Relaxed structures: P-3m1 SrMg2Sb2(0001) on F-43m InSb(111)A

4 cells of SrMg2Sb2(0001) on 4 of InSb(111)A, with [1-210] along [10-1]; the film is strained by −2.1% and −2.1% in the plane and +1.4% along its normal. The learned potential PET-MAD placed the film on the substrate, for up to three pairs of terminations. DFT then relaxed up to 6 Å on each side of the interface, with the rest of the substrate held and the rest of the film rigid, and the same atoms of each slab alone.

The interface (24 In, 24 Mg, 48 Sb and 12 Sr atoms), relaxed in r2SCAN+rVV10:
108
Lattice="9.2313 0 0 -4.6157 7.9946 0 0 0 60.48" pbc="T T F"
In 9.188 0.015 7.327
Sb -2.288 3.994 9.859
Sb 2.289 3.996 9.865
Sb 0.003 7.962 9.861
Sb 4.62 7.984 10.264
In 2.422 1.385 10.922
In 6.815 1.385 10.921
In 4.617 5.19 10.92
In -0.002 5.319 10.908
Sb 2.308 1.332 13.775
Sb 6.923 1.332 13.775
Sb 0 5.33 13.775
Sb 4.616 5.33 13.775
In 0 2.665 14.717
In 4.616 2.665 14.717
In -2.308 6.662 14.717
In 2.308 6.662 14.717
Sb 0 2.665 17.544
Sb 4.616 2.665 17.544
Sb -2.308 6.662 17.544
Sb 2.308 6.662 17.544
In 0 0 18.486
In 4.616 0 18.486
In -2.308 3.997 18.486
In 2.308 3.997 18.486
Sb 0 0 21.312
Sb 4.616 0 21.312
Sb -2.308 3.997 21.312
Sb 2.308 3.997 21.312
In 2.308 1.332 22.254
In 6.923 1.332 22.254
In 0 5.33 22.254
In 4.616 5.33 22.254
Sb 2.292 1.333 25.069
Sb 6.932 1.329 25.07
Sb -0.014 5.339 25.097
Sb 4.609 5.347 25.069
In 4.612 2.67 25.937
In -0.004 2.676 26.021
In -2.318 6.671 26.037
In 2.297 6.662 26.024
Sb 0.008 2.337 28.826
Sb 4.625 2.665 28.772
Sb 2.599 6.826 28.828
Sb -2.692 6.889 28.835
In -2.155 4.124 29.415
In 2.161 4.086 29.429
In -0.031 7.806 29.414
Mg -0.023 2.523 31.697
Mg 4.598 2.671 31.695
Mg -2.457 6.743 31.703
Mg 2.412 6.745 31.699
Sb -2.304 4.018 32.48
Sb 2.263 4.017 32.477
Sb -0.022 7.974 32.48
Sb 9.209 0.007 32.797
Sr 2.296 1.345 34.622
Sr 6.89 1.346 34.623
Sr -0.023 5.338 34.587
Sr 4.594 5.325 34.622
Sb -0.024 2.673 36.652
Sb 4.592 2.673 36.652
Sb -2.331 6.67 36.652
Sb 2.284 6.67 36.652
Mg 4.592 0.008 37.574
Mg 9.207 0.008 37.574
Mg 2.284 4.005 37.574
Mg 6.9 4.005 37.574
Mg -0.024 2.672 39.565
Mg 4.592 2.672 39.565
Mg -2.332 6.67 39.565
Mg 2.284 6.67 39.565
Sb 4.592 0.008 40.486
Sb 9.208 0.008 40.486
Sb 2.284 4.005 40.486
Sb 6.9 4.005 40.486
Sr 2.284 1.34 42.534
Sr 6.9 1.34 42.534
Sr -0.024 5.338 42.534
Sr 4.592 5.338 42.534
Sb -0.024 2.673 44.582
Sb 4.592 2.673 44.582
Sb -2.331 6.67 44.582
Sb 2.284 6.67 44.582
Mg 4.592 0.008 45.504
Mg 9.207 0.008 45.504
Mg 2.284 4.005 45.504
Mg 6.9 4.005 45.504
Mg -0.024 2.672 47.494
Mg 4.592 2.672 47.494
Mg -2.332 6.67 47.494
Mg 2.284 6.67 47.494
Sb 4.592 0.008 48.416
Sb 9.208 0.008 48.416
Sb 2.284 4.005 48.416
Sb 6.9 4.005 48.416
Sr 2.284 1.343 50.445
Sr 6.899 1.343 50.445
Sr -0.024 5.34 50.445
Sr 4.591 5.34 50.445
Sb -0.026 2.672 52.576
Sb 4.59 2.672 52.576
Sb -2.334 6.669 52.576
Sb 2.282 6.669 52.576
Mg 4.587 0.007 53.202
Mg 9.203 0.007 53.202
Mg 2.28 4.004 53.202
Mg 6.895 4.004 53.202

The strained slab of P-3m1 SrMg2Sb2(0001) alone (24 Mg, 24 Sb and 12 Sr atoms), relaxed in r2SCAN+rVV10:
60
Lattice="9.2313 0 0 -4.6157 7.9946 0 0 0 34.56" pbc="T T F"
Mg -0.025 2.674 6.611
Mg 4.589 2.673 6.612
Mg -2.333 6.67 6.612
Mg 2.282 6.67 6.611
Sb 4.591 0.007 7.242
Sb 9.206 0.007 7.241
Sb 2.283 4.005 7.242
Sb 6.899 4.005 7.242
Sr 2.285 1.336 9.37
Sr 6.901 1.337 9.37
Sr -0.022 5.334 9.371
Sr 4.593 5.335 9.37
Sb -0.023 2.668 11.399
Sb 4.593 2.668 11.399
Sb -2.331 6.666 11.399
Sb 2.285 6.666 11.399
Mg 4.593 0.003 12.321
Mg 9.208 0.003 12.321
Mg 2.285 4.001 12.321
Mg 6.901 4.001 12.321
Mg -0.023 2.668 14.311
Mg 4.593 2.668 14.311
Mg -2.331 6.665 14.311
Mg 2.285 6.665 14.311
Sb 4.593 0.004 15.232
Sb 9.209 0.004 15.232
Sb 2.285 4.001 15.232
Sb 6.901 4.001 15.232
Sr 2.285 1.336 17.28
Sr 6.901 1.336 17.28
Sr -0.023 5.333 17.28
Sr 4.593 5.333 17.28
Sb -0.023 2.668 19.329
Sb 4.593 2.668 19.329
Sb -2.331 6.666 19.329
Sb 2.285 6.666 19.329
Mg 4.593 0.003 20.251
Mg 9.208 0.003 20.251
Mg 2.285 4.001 20.251
Mg 6.901 4.001 20.251
Mg -0.023 2.668 22.241
Mg 4.593 2.668 22.241
Mg -2.331 6.665 22.241
Mg 2.285 6.665 22.241
Sb 4.593 0.004 23.162
Sb 9.209 0.004 23.162
Sb 2.285 4.001 23.162
Sb 6.901 4.001 23.162
Sr 2.284 1.339 25.192
Sr 6.9 1.339 25.192
Sr -0.023 5.336 25.192
Sr 4.592 5.336 25.192
Sb -0.025 2.668 27.323
Sb 4.591 2.668 27.323
Sb -2.333 6.665 27.323
Sb 2.283 6.665 27.323
Mg 4.588 0.002 27.949
Mg 9.204 0.002 27.949
Mg 2.28 4 27.949
Mg 6.896 4 27.949

The interface (24 In, 24 Mg, 48 Sb and 12 Sr atoms), relaxed in r2SCAN+rVV10:
108
Lattice="9.2313 0 0 -4.6157 7.9946 0 0 0 60.48" pbc="T T F"
Sb 4.703 0.044 7.754
Sb 9.156 0.042 7.758
Sb 6.927 3.902 7.755
In 2.316 0.722 9.046
In -0.515 5.628 9.041
In 5.147 5.63 9.048
In 6.93 1.331 9.052
Sb 2.31 1.347 11.802
Sb 0.013 5.321 11.802
Sb 4.603 5.32 11.803
Sb 6.924 1.331 11.866
In 0 2.665 12.76
In 4.616 2.665 12.76
In -2.308 6.662 12.76
In 2.308 6.662 12.76
Sb 0 2.665 15.586
Sb 4.616 2.665 15.586
Sb -2.308 6.662 15.586
Sb 2.308 6.662 15.586
In 0 0 16.529
In 4.616 0 16.529
In -2.308 3.997 16.529
In 2.308 3.997 16.529
Sb 0 0 19.355
Sb 4.616 0 19.355
Sb -2.308 3.997 19.355
Sb 2.308 3.997 19.355
In 2.308 1.332 20.297
In 6.923 1.332 20.297
In 0 5.33 20.297
In 4.616 5.33 20.297
Sb 2.308 1.332 23.124
Sb 6.923 1.332 23.124
Sb 0 5.33 23.124
Sb 4.616 5.33 23.124
In 4.614 2.657 23.926
In -2.301 6.664 24.107
In 2.296 6.663 24.075
In 0 2.681 24.157
Sb 4.625 2.522 26.703
Sb 2.544 6.68 26.914
Sb -2.563 6.735 26.966
Sb -0.016 2.593 27.052
In 0.007 7.758 27.287
In 2.374 3.963 27.701
In 6.838 4.007 27.729
In -0.06 0.126 28.601
Sb 4.549 4.601 29.686
Mg 2.24 3.12 31.185
Mg 6.742 3.093 31.195
Mg -0.142 7.124 31.222
Mg 4.48 7.174 31.282
Sb -0.132 4.441 31.867
Sb 2.22 0.481 32.032
Sb 6.739 0.46 32.048
Sb 4.488 4.469 32.5
Sr -0.137 1.809 34.101
Sr 4.48 1.706 34.224
Sr 2.069 5.843 34.174
Sr -2.338 5.852 34.172
Sb 2.172 3.137 36.218
Sb 6.788 3.137 36.218
Sb -0.136 7.134 36.218
Sb 4.48 7.134 36.218
Mg 2.172 0.472 37.139
Mg 6.787 0.472 37.139
Mg -0.136 4.469 37.139
Mg 4.48 4.469 37.139
Mg 2.172 3.137 39.13
Mg 6.787 3.137 39.13
Mg -0.136 7.134 39.13
Mg 4.48 7.134 39.13
Sb 2.172 0.472 40.051
Sb 6.788 0.472 40.051
Sb -0.136 4.47 40.051
Sb 4.48 4.47 40.051
Sr -0.136 1.805 42.099
Sr 4.48 1.805 42.099
Sr -2.444 5.802 42.099
Sr 2.172 5.802 42.099
Sb 2.172 3.137 44.147
Sb 6.788 3.137 44.147
Sb -0.136 7.134 44.147
Sb 4.48 7.134 44.147
Mg 2.172 0.472 45.069
Mg 6.787 0.472 45.069
Mg -0.136 4.469 45.069
Mg 4.48 4.469 45.069
Mg 2.172 3.137 47.059
Mg 6.787 3.137 47.059
Mg -0.136 7.134 47.059
Mg 4.48 7.134 47.059
Sb 2.172 0.472 47.981
Sb 6.788 0.472 47.981
Sb -0.136 4.47 47.981
Sb 4.48 4.47 47.981
Sr -0.137 1.807 50.01
Sr 4.479 1.807 50.01
Sr -2.444 5.805 50.01
Sr 2.171 5.805 50.01
Sb 2.17 3.136 52.141
Sb 6.785 3.136 52.141
Sb -0.138 7.133 52.141
Sb 4.477 7.133 52.141
Mg 2.167 0.471 52.767
Mg 6.783 0.471 52.767
Mg -0.141 4.468 52.767
Mg 4.475 4.468 52.767
